Relaxed structures from a DFT study of these cases:
- solid Al2(C8H5F3NO)2(OtBu)4 (C8H5F3NO has SMILES [O-]C(=Cc1ccccn1)C(F)(F)F); molecular crystal, 4 formula units per primitive cell
- gaseous Al2(C8H5F3NO)2(OtBu)4 (C8H5F3NO has SMILES [O-]C(=Cc1ccccn1)C(F)(F)F); 4 formula units per primitive cell

They can include metastable forms, forms that only their symmetry keeps from distorting, and reference structures, such as a clean host or a free molecule. Many lattices were held, and may come from another functional.

The crystal (AlC16H23NO3F3), relaxed in rev-vdW-DF2 with the lattice free:
{"group": "P2_1/c", "cell": {"a": 10.608, "b": 19.898, "c": 19.892, "beta": 121.47}, "sites": [["Al", "4e", 0.0517, 0.1515, 0.1612], ["Al", "4e", 0.1954, 0.2283, 0.6506], ["C", "4e", 0.0044, 0.1251, 0.5253], ["C", "4e", 0.0105, 0.1793, 0.7533], ["C", "4e", 0.0314, 0.1952, 0.9653], ["C", "4e", 0.049, 0.2027, 0.3043], ["C", "4e", 0.0534, 0.0826, 0.0251], ["C", "4e", 0.086, 0.0158, 0.297], ["C", "4e", 0.1106, 0.241, 0.7774], ["C", "4e", 0.1201, 0.5829, 0.0157], ["C", "4e", 0.1264, 0.1513, 0.0374], ["C", "4e", 0.1305, 0.6957, 0.9414], ["C", "4e", 0.1342, 0.1095, 0.5224], ["C", "4e", 0.1755, 0.5334, 0.7131], ["C", "4e", 0.1891, 0.0264, 0.2653], ["C", "4e", 0.2501, 0.5975, 0.0181], ["C", "4e", 0.2566, 0.1495, 0.5527], ["C", "4e", 0.2567, 0.6562, 0.9816], ["C", "4e", 0.2577, 0.5399, 0.4386], ["C", "4e", 0.2681, 0.2246, 0.8439], ["C", "4e", 0.2723, 0.6144, 0.4233], ["C", "4e", 0.2826, 0.1421, 0.0533], ["C", "4e", 0.2961, 0.6968, 0.1834], ["C", "4e", 0.3132, 0.6211, 0.3602], ["C", "4e", 0.3286, 0.7353, 0.6964], ["C", "4e", 0.3482, 0.0414, 0.7539], ["C", "4e", 0.3495, 0.0327, 0.3343], ["C", "4e", 0.3611, 0.1142, 0.7358], ["C", "4e", 0.3804, 0.132, 0.5386], ["C", "4e", 0.3916, 0.6474, 0.5003], ["C", "4e", 0.4129, 0.6513, 0.2099], ["C", "4e", 0.4435, 0.1757, 0.2485], ["C", "4e", 0.4765, 0.713, 0.7357], ["C", "4e", 0.4968, 0.1419, 0.7627], ["F", "4e", 0.2511, 0.0059, 0.6874], ["F", "4e", 0.2955, 0.0374, 0.8036], ["F", "4e", 0.3669, 0.0695, 0.507], ["F", "4e", 0.3852, 0.1769, 0.4873], ["F", "4e", 0.4793, 0.0072, 0.7891], ["F", "4e", 0.4838, 0.6348, 0.8937], ["H", "4e", 0.0148, 0.1694, 0.9122], ["H", "4e", 0.0153, 0.1579, 0.8057], ["H", "4e", 0.0303, 0.5146, 0.2516], ["H", "4e", 0.0418, 0.2199, 0.3547], ["H", "4e", 0.0465, 0.1403, 0.7279], ["H", "4e", 0.0519, 0.0565, 0.9759], ["H", "4e", 0.0596, 0.5402, 0.6651], ["H", "4e", 0.0614, 0.5878, 0.4892], ["H", "4e", 0.0626, 0.688, 0.2434], ["H", "4e", 0.0771, 0.7037, 0.5414], ["H", "4e", 0.0841, 0.244, 0.9704], ["H", "4e", 0.0993, 0.0563, 0.338], ["H", "4e", 0.1054, 0.6928, 0.7896], ["H", "4e", 0.1109, 0.5323, 0.8291], ["H", "4e", 0.1125, 0.5391, 0.0465], ["H", "4e", 0.1153, 0.0511, 0.0782], ["H", "4e", 0.1223, 0.1587, 0.3232], ["H", "4e", 0.1296, 0.0644, 0.49], ["H", "4e", 0.1329, 0.742, 0.9126], ["H", "4e", 0.1651, 0.5164, 0.3856], ["H", "4e", 0.1816, 0.6793, 0.1521], ["H", "4e", 0.2138, 0.5802, 0.7478], ["H", "4e", 0.2269, 0.5986, 0.3043], ["H", "4e", 0.2384, 0.5345, 0.4877], ["H", "4e", 0.2413, 0.6977, 0.6754], ["H", "4e", 0.243, 0.524, 0.6867], ["H", "4e", 0.2677, 0.2125, 0.8978], ["H", "4e", 0.2767, 0.1195, 0.0011], ["H", "4e", 0.3143, 0.1815, 0.8296], ["H", "4e", 0.3251, 0.6746, 0.35], ["H", "4e", 0.3407, 0.2316, 0.3566], ["H", "4e", 0.3416, 0.1903, 0.0662], ["H", "4e", 0.3458, 0.5642, 0.0489], ["H", "4e", 0.3462, 0.1077, 0.1033], ["H", "4e", 0.3501, 0.1411, 0.2258], ["H", "4e", 0.3572, 0.6714, 0.9834], ["H", "4e", 0.3585, 0.6462, 0.5445], ["H", "4e", 0.3595, 0.5122, 0.4542], ["H", "4e", 0.3627, 0.0793, 0.3673], ["H", "4e", 0.3807, 0.5102, 0.8748], ["H", "4e", 0.3936, 0.5975, 0.2002], ["H", "4e", 0.4064, 0.6095, 0.7089], ["H", "4e", 0.4082, 0.7002, 0.4901], ["H", "4e", 0.4182, 0.5954, 0.3783], ["H", "4e", 0.4253, 0.0345, 0.312], ["H", "4e", 0.4981, 0.6209, 0.525], ["N", "4e", 0.0006, 0.6806, 0.9351], ["N", "4e", 0.4097, 0.2416, 0.2336], ["O", "4e", 0.1126, 0.2341, 0.2081], ["O", "4e", 0.1336, 0.1834, 0.106], ["O", "4e", 0.1373, 0.6492, 0.3977], ["O", "4e", 0.153, 0.0861, 0.2198], ["O", "4e", 0.2334, 0.1446, 0.6992], ["O", "4e", 0.2805, 0.2053, 0.5919]]}

A free molecule (2 Al, 32 C, 6 F, 46 H, 2 N and 6 O atoms), relaxed in rev-vdW-DF2:
94
pbc="F F F"
H -5.341 3.397 -0.287
H 2.505 -4.465 3.733
H -3.502 2.858 -1.943
H 3.453 -2.877 2.003
H -5.119 2.534 2.047
H 0.038 -4.447 4.127
H -3.935 1.426 3.718
H -2.111 -3.702 3.63
H -1.631 1.413 -1.211
H 1.916 -1.306 0.865
H 2.227 3.609 -4.111
H 2.765 2.116 -3.299
H 2.262 3.528 -2.332
H -0.72 1.318 -4.557
H 1 0.854 -4.699
H 0.424 2.381 -5.423
H -0.204 4.092 -2.097
H -1.402 3.252 -3.12
H -0.219 4.36 -3.866
H 3.018 0.061 -3.728
H 2.645 -1.68 -3.631
H 4.328 -1.141 -3.854
H 4.371 1.168 -1.827
H 4.779 0.21 -0.376
H 5.617 -0.106 -1.92
H 4.162 -2.213 -0.234
H 4.893 -2.6 -1.815
H 3.171 -2.975 -1.508
H -0.344 -0.79 -3.371
H -0.733 -2.511 -3.62
H 0.735 -2.062 -2.714
H -3.165 -1.42 -0.969
H -3.018 -2.249 -2.542
H -2.654 -0.509 -2.425
H 0.081 -3.385 -0.708
H -1.313 -3.962 -1.661
H -1.576 -3.274 -0.042
H 2.425 2.026 3.262
H 2.731 0.538 2.331
H 1.238 0.695 3.31
H 0.713 3.736 2.391
H -0.53 2.481 2.601
H -0.335 3.289 1.017
H 1.753 2.999 -0.309
H 2.983 1.784 0.164
H 2.811 3.293 1.095
F -0.836 1.145 5.551
F -2.991 0.769 5.777
F -1.61 -0.905 5.44
F -4.434 -3.564 3.247
F -4.929 -1.557 2.506
F -4.626 -3.201 1.086
O 0.39 1.537 -2.161
O 2.356 -0.503 -1.176
O -0.972 0.119 2.931
O -2.456 -1.41 1.235
C -4.485 2.783 0
C 1.86 -3.771 3.19
C -3.476 2.483 -0.92
C 2.389 -2.892 2.241
C -4.37 2.299 1.29
C 0.496 -3.758 3.417
C -3.129 1.132 3.047
C -1.764 -2.974 2.898
C -2.429 1.67 -0.512
C 1.529 -2.008 1.606
C -3.265 1.504 1.665
C -0.341 -2.862 2.718
C -2.02 0.542 3.58
C -2.69 -2.315 2.144
N -2.32 1.157 0.732
N 0.202 -1.955 1.842
O -0.554 -0.782 -0.712
O 0.567 0.787 0.697
C -1.879 0.386 5.087
C -4.166 -2.662 2.26
C 2.051 2.951 -3.245
C 0.312 1.703 -4.562
C -0.362 3.608 -3.074
C 3.376 -0.908 -3.351
C 4.65 0.165 -1.469
C 3.976 -2.247 -1.318
C -0.312 -1.787 -2.905
C -2.58 -1.472 -1.896
C -0.974 -3.188 -0.955
C 1.946 1.233 2.667
C 0.2 2.896 1.896
C 2.257 2.519 0.543
C 0.608 2.431 -3.243
C 3.566 -0.859 -1.829
C -1.118 -1.812 -1.607
C 1.235 1.856 1.465
Al 0.864 0.325 -1.049
Al -0.931 -0.351 1.132

A free molecule (2 Al, 32 C, 6 F, 46 H, 2 N and 6 O atoms), relaxed in rev-vdW-DF2:
94
pbc="F F F"
H -5.353 3.378 -0.229
H 2.499 -4.603 3.562
H -3.486 2.911 -1.878
H 3.452 -2.925 1.918
H -5.162 2.424 2.072
H 0.027 -4.627 3.925
H -4.005 1.243 3.712
H -2.123 -3.873 3.444
H -1.621 1.447 -1.174
H 1.912 -1.322 0.834
H 1.312 2.392 -5.247
H 0.465 0.927 -4.689
H 2.123 1.268 -4.126
H -1.19 3.649 -2.701
H -1.484 2.251 -3.78
H -0.73 3.736 -4.426
H 2.533 3.271 -2.544
H 1.135 4.224 -1.969
H 1.665 4.351 -3.668
H 2.889 -0.944 -3.788
H 2.983 -2.457 -2.841
H 4.47 -1.718 -3.496
H 3.753 1.254 -2.736
H 4.511 1.208 -1.122
H 5.334 0.459 -2.514
H 3.961 -2.459 -0.535
H 4.542 -0.938 0.208
H 5.473 -1.701 -1.112
H -3.152 -1.482 -1.007
H -2.993 -2.186 -2.639
H -2.707 -0.445 -2.397
H 0.188 -3.307 -0.938
H -1.217 -3.884 -1.877
H -1.448 -3.295 -0.214
H -0.469 -0.573 -3.431
H -0.718 -2.306 -3.757
H 0.738 -1.777 -2.878
H 2.327 1.901 3.417
H 2.63 0.412 2.487
H 1.102 0.602 3.402
H 0.674 3.652 2.511
H -0.602 2.415 2.609
H -0.294 3.261 1.062
H 1.881 2.9 -0.181
H 3.053 1.682 0.413
H 2.822 3.209 1.3
F -3.105 0.474 5.754
F -1.716 -1.178 5.351
F -0.945 0.859 5.602
F -4.447 -3.715 3.066
F -4.933 -1.674 2.414
F -4.643 -3.257 0.924
O 0.424 1.655 -2.066
O 2.36 -0.46 -1.186
O -1.022 -0.012 2.92
O -2.461 -1.483 1.147
C -4.498 2.757 0.046
C 1.854 -3.892 3.043
C -3.475 2.498 -0.869
C 2.385 -2.965 2.142
C -4.4 2.223 1.318
C 0.487 -3.902 3.252
C -3.185 0.986 3.045
C -1.775 -3.114 2.746
C -2.431 1.673 -0.478
C 1.524 -2.062 1.536
C -3.298 1.417 1.678
C -0.351 -2.983 2.584
C -2.084 0.374 3.57
C -2.698 -2.426 2.015
N -2.337 1.111 0.746
N 0.193 -2.031 1.758
O -0.55 -0.743 -0.756
O 0.561 0.748 0.744
C -1.977 0.132 5.068
C -4.176 -2.772 2.118
C 1.157 1.726 -4.384
C -0.787 3.073 -3.549
C 1.54 3.657 -2.822
C 3.487 -1.5 -3.049
C 4.351 0.637 -2.049
C 4.457 -1.498 -0.738
C -2.58 -1.44 -1.942
C -0.882 -3.138 -1.141
C -0.335 -1.584 -3.02
C 1.85 1.126 2.795
C 0.179 2.836 1.962
C 2.306 2.43 0.717
C 0.594 2.507 -3.189
C 3.64 -0.69 -1.755
C -1.099 -1.733 -1.705
C 1.215 1.783 1.568
Al 0.875 0.375 -1.022
Al -0.945 -0.406 1.104
